Relaxed structures: P42/mnm MgF2(100) on P41212 TeO2(101)

3 cells of MgF2(100) on 1 of TeO2(101), with [010] along [010]; the film is strained by +4.1% and −1.1% in the plane and −1.9% along its normal. The learned potential PET-MAD placed the film on the substrate, for up to three pairs of terminations. DFT then relaxed up to 6 Å on each side of the interface, with the rest of the substrate held and the rest of the film rigid, and the same atoms of each slab alone.

The strained slab of P42/mnm MgF2(100) alone (48 F and 24 Mg atoms), relaxed in r2SCAN+rVV10:
72
Lattice="4.7759 0 0 0 8.9761 0 0 0 32" pbc="T T F"
F 4.477 1.129 7.092
F 4.479 4.121 7.093
F 4.476 7.113 7.092
Mg 3.899 2.625 8.082
Mg 3.899 5.617 8.082
Mg 3.899 8.609 8.082
F 2.819 1.129 8.942
F 2.818 4.121 8.942
F 2.819 7.113 8.943
F 0.503 2.625 9.467
F 0.503 5.617 9.467
F 0.503 8.609 9.467
Mg 1.449 1.129 10.36
Mg 1.449 4.121 10.36
Mg 1.449 7.113 10.361
F 2.381 2.625 11.272
F 2.38 5.617 11.272
F 2.38 8.609 11.273
F 4.765 1.129 11.716
F 4.765 4.121 11.716
F 4.765 7.113 11.716
Mg 3.839 2.625 12.631
Mg 3.839 5.617 12.631
Mg 3.839 8.609 12.631
F 2.911 1.126 13.536
F 2.911 4.118 13.536
F 2.911 7.111 13.536
F 0.52 2.622 13.977
F 0.52 5.614 13.977
F 0.52 8.607 13.977
Mg 1.451 1.129 14.879
Mg 1.451 4.121 14.879
Mg 1.451 7.113 14.879
F 2.382 2.626 15.782
F 2.382 5.618 15.782
F 2.382 8.61 15.782
F 4.768 1.132 16.225
F 4.768 4.124 16.225
F 4.768 7.116 16.225
Mg 3.839 2.625 17.129
Mg 3.839 5.617 17.129
Mg 3.839 8.609 17.129
F 2.911 1.126 18.034
F 2.911 4.118 18.034
F 2.911 7.111 18.034
F 0.52 2.622 18.475
F 0.52 5.614 18.475
F 0.52 8.607 18.475
Mg 1.451 1.129 19.378
Mg 1.451 4.121 19.378
Mg 1.451 7.113 19.378
F 2.375 2.624 20.296
F 2.375 5.616 20.296
F 2.375 8.608 20.296
F 4.77 1.127 20.734
F 4.77 4.12 20.734
F 4.77 7.112 20.734
Mg 3.84 2.624 21.642
Mg 3.84 5.616 21.642
Mg 3.84 8.607 21.642
F 2.896 1.127 22.546
F 2.896 4.119 22.546
F 2.896 7.111 22.546
F 0.435 2.624 23.065
F 0.435 5.616 23.065
F 0.435 8.608 23.065
Mg 1.512 1.127 23.927
Mg 1.512 4.119 23.927
Mg 1.512 7.111 23.927
F 2.079 2.623 24.936
F 2.079 5.615 24.936
F 2.079 8.607 24.936
